Relaxed structures from a DFT study of the aqueous equilibrium [In(H2O)6]³⁺ + C7H4O3²⁻ ⇌ [In(C7H5O3)(OH)(H2O)4]⁺ + H2O; ligand, in any protonation state: salicylate

They can include metastable forms and fragments. Learned potentials proposed many of the starting structures.

A dissolved species (7 C, 14 H, 1 In and 8 O atoms, charge +1, singlet), relaxed in B3LYP-D4 in a continuum of water:
30
pbc="F F F"
In 0.474 -2.152 1.311
O -2.143 1.037 -2.862
C -1.324 1.884 -2.205
C -1.248 3.214 -2.65
C -0.415 4.121 -2.002
C 0.359 3.723 -0.899
C 0.288 2.408 -0.456
C -0.547 1.469 -1.093
C -0.607 0.066 -0.614
O 0.128 -0.246 0.389
O -1.366 -0.756 -1.204
H -1.852 3.514 -3.508
H -0.365 5.152 -2.36
H 1.011 4.44 -0.395
H 0.882 2.081 0.398
O -1.058 -3.057 -0.035
O 1.944 -0.948 2.56
O 2.073 -2.394 -0.286
O -1.24 -1.588 2.692
O 0.874 -3.928 2.25
H -2.063 0.154 -2.412
H -1.296 -2.281 -0.628
H -0.704 -3.757 -0.608
H 1.977 -1.211 3.496
H 1.783 0.011 2.561
H 2.453 -1.558 -0.609
H 2.83 -2.944 -0.02
H -1.184 -1.978 3.582
H -1.349 -0.631 2.828
H 1.684 -3.847 2.776

A dissolved species (7 C, 12 H, 1 In and 7 O atoms, charge +1, singlet), relaxed in B3LYP-D4 in a continuum of water:
27
pbc="F F F"
In 1.133 -0.834 -1.961
O -0.566 -0.829 2.565
C -1.061 0.401 2.319
C -1.763 1.048 3.348
C -2.294 2.317 3.141
C -2.139 2.973 1.907
C -1.445 2.34 0.885
C -0.897 1.053 1.069
C -0.171 0.406 -0.028
O 0.334 -0.77 0.137
O -0.011 0.956 -1.161
H -1.882 0.534 4.304
H -2.839 2.806 3.952
H -2.559 3.969 1.754
H -1.313 2.829 -0.081
O 1.571 -0.264 -3.868
O 3.041 -0.053 -1.029
O -0.805 -1.894 -2.444
O 1.988 -2.872 -1.621
H 3.213 -0.365 -0.124
H -1.11 -2.522 -1.766
H 2.959 -2.917 -1.678
H 2.024 -0.987 -4.328
H -0.106 -1.144 1.75
H 3.851 -0.239 -1.535
H -0.805 -2.386 -3.284
H 1.651 -3.558 -2.224

A dissolved species (7 C, 16 H, 1 In and 9 O atoms, charge +1, singlet), relaxed in B3LYP-D4 in a continuum of water:
33
pbc="F F F"
In 0.798 1.692 -1.184
O -0.024 -3.796 0.892
C -0.826 -3.016 1.649
C -1.614 -3.632 2.635
C -2.455 -2.865 3.437
C -2.528 -1.472 3.273
C -1.75 -0.86 2.297
C -0.891 -1.61 1.472
C -0.07 -0.936 0.432
O -0.172 0.325 0.307
O 0.699 -1.649 -0.291
H -1.551 -4.715 2.756
H -3.062 -3.358 4.201
H -3.189 -0.875 3.905
H -1.793 0.221 2.155
O 2.284 1.536 0.639
O -1.27 0.944 -2.089
O 0.706 2.183 -3.507
O 0.027 3.481 -0.546
O 2.776 2.922 -1.634
O 1.852 -0.064 -1.954
H 0.447 -3.187 0.261
H 3.188 1.812 0.415
H 2.364 0.653 1.035
H -1.766 1.584 -2.625
H -1.864 0.697 -1.36
H 1.514 2.602 -3.847
H -0.009 2.805 -3.725
H -0.933 3.395 -0.455
H 3.396 2.479 -2.237
H 2.602 3.789 -2.037
H 1.473 -0.821 -1.39
H 1.641 -0.262 -2.882

A dissolved species (7 C, 12 H, 1 In and 7 O atoms, charge +1, singlet), relaxed in B3LYP-D4 in a continuum of water:
27
pbc="F F F"
In 1.18 -0.43 -1.063
O -0.232 -1.178 0.276
C -0.932 -0.343 1.048
C -2.257 -0.724 1.37
C -3.069 0.062 2.177
C -2.584 1.269 2.703
C -1.281 1.651 2.413
C -0.429 0.879 1.592
C 0.962 1.41 1.394
O 1.422 2.245 2.191
O 1.686 1.017 0.382
H -2.625 -1.665 0.955
H -4.089 -0.265 2.397
H -3.217 1.898 3.333
H -0.887 2.582 2.823
O 0.715 -2.012 -2.566
O 2.664 0.382 -2.498
O -0.255 0.974 -2.105
O 2.869 -1.774 -0.462
H -0.18 -2.385 -2.48
H 0.803 -1.736 -3.495
H 2.281 0.792 -3.293
H 3.322 -0.262 -2.814
H -0.928 0.528 -2.648
H -0.751 1.52 -1.469
H 2.718 -2.718 -0.645
H 3.093 -1.718 0.483

A dissolved species with 12 outer waters (7 C, 38 H, 1 In and 20 O atoms, charge +1, singlet), relaxed in B3LYP-D4 in a continuum of water:
66
pbc="F F F"
In -0.181 -0.633 0.349
O -1.593 3.232 -3.856
C -0.765 3.892 -3.02
C -0.505 5.249 -3.274
C 0.337 5.968 -2.432
C 0.935 5.354 -1.319
C 0.684 4.011 -1.067
C -0.159 3.256 -1.906
C -0.416 1.823 -1.628
O 0.218 1.285 -0.649
O -1.231 1.187 -2.354
H -0.977 5.72 -4.139
H 0.529 7.024 -2.64
H 1.59 5.924 -0.657
H 1.135 3.521 -0.205
O -1.403 -1.261 -1.397
O 0.997 0.028 2.085
O 1.668 -1.304 -0.725
O -1.97 0.412 1.104
O -0.507 -2.474 1.288
H -1.671 2.304 -3.504
H -1.405 -0.44 -1.964
H -0.987 -2.022 -1.91
H 1.82 -0.516 2.23
H 1.214 0.994 2.202
H 2.331 -0.575 -0.748
H 2.111 -2.104 -0.336
H -2.488 -0.071 1.806
H -1.758 1.329 1.439
H -0.066 -2.493 2.15
O 3.606 3.197 0.944
H 3.515 2.447 0.31
H 4.427 3.023 1.429
O -0.38 -3.41 -2.528
H -0.126 -3.9 -1.7
H 0.454 -3.248 -2.996
O -2.075 -5.945 0.778
H -2.498 -5.088 1.028
H -2.644 -6.312 0.084
O 2.966 1.135 -0.785
H 2.013 1.38 -0.789
H 3.283 1.333 -1.68
O 3.039 -1.662 2.468
H 3.93 -1.302 2.347
H 2.952 -2.364 1.785
O 1.425 2.641 2.443
H 1.619 2.853 3.368
H 2.229 2.918 1.927
O 2.689 -3.541 0.404
H 1.916 -4.134 0.25
H 3.451 -3.971 -0.013
O 0.203 -4.553 -0.14
H -0.067 -3.756 0.411
H -0.472 -5.226 0.101
O -3.449 -1.001 2.845
H -3.362 -1.912 2.471
H -3.076 -1.057 3.738
O -2.991 -3.385 1.482
H -3.417 -3.048 0.659
H -2.05 -3.051 1.414
O -1.269 2.89 1.815
H -1.699 3.257 2.602
H -0.307 2.879 2.028
O -3.973 -2.165 -0.805
H -4.252 -2.732 -1.539
H -3.095 -1.811 -1.076

A dissolved species with 12 outer waters (7 C, 40 H, 1 In and 21 O atoms, charge +1, singlet), relaxed in B3LYP-D4 in a continuum of water:
69
pbc="F F F"
In -0.642 0.57 0.487
O 5.184 0.201 0.441
C 4.887 1.164 -0.464
C 5.942 1.8 -1.135
C 5.67 2.792 -2.073
C 4.348 3.167 -2.359
C 3.301 2.537 -1.695
C 3.547 1.531 -0.742
C 2.427 0.861 -0.037
O 1.238 1.22 -0.341
O 2.683 -0.031 0.827
H 6.967 1.502 -0.905
H 6.5 3.281 -2.59
H 4.143 3.947 -3.095
H 2.268 2.816 -1.904
O 0.486 0.346 2.576
O -1.321 2.271 -0.975
O -1.45 -0.4 -1.375
O -0.658 2.601 1.715
O -2.433 0.067 1.453
O 0.404 -1.53 0.361
H 4.308 -0.116 0.807
H 1.42 0.189 2.335
H 0.217 -0.437 3.131
H -0.819 3.11 -0.814
H -2.259 2.492 -0.857
H -2.233 0.089 -1.751
H -1.778 -1.334 -1.274
H -1.566 3.02 1.757
H -0.407 2.353 2.619
H -2.385 0.357 2.377
H 1.312 -1.346 0.682
H 0.024 -2.243 0.944
O -4.264 1.604 0.31
H -3.635 0.966 0.764
H -5.15 1.383 0.634
O -4.694 -1.847 -2.725
H -5.528 -2.096 -2.299
H -3.989 -2.298 -2.198
O -0.732 -3.375 1.944
H -0.591 -4.322 1.797
H -1.697 -3.198 1.792
O -3.072 3.731 1.579
H -3.525 3.921 2.414
H -3.611 3.027 1.141
O -2.629 -2.819 -1.219
H -2.034 -3.592 -1.381
H -2.89 -2.841 -0.27
O -3.18 -2.453 1.418
H -3.996 -2.581 1.922
H -2.948 -1.473 1.468
O -0.145 -1.786 4.086
H -0.37 -2.469 3.41
H -0.952 -1.673 4.612
O 6.53 -1.965 -0.815
H 7.026 -2.442 -0.133
H 6.088 -1.236 -0.332
O -0.805 -4.763 -1.833
H -0.061 -4.115 -1.927
H -0.546 -5.341 -1.099
O 1.019 -2.74 -2.07
H 1.957 -2.974 -2.005
H 0.817 -2.263 -1.232
O 0.263 4.37 -0.238
H 0.173 3.952 0.644
H -0.16 5.238 -0.148
O -3.738 0.721 -2.287
H -4.198 -0.137 -2.44
H -4.055 1.041 -1.413
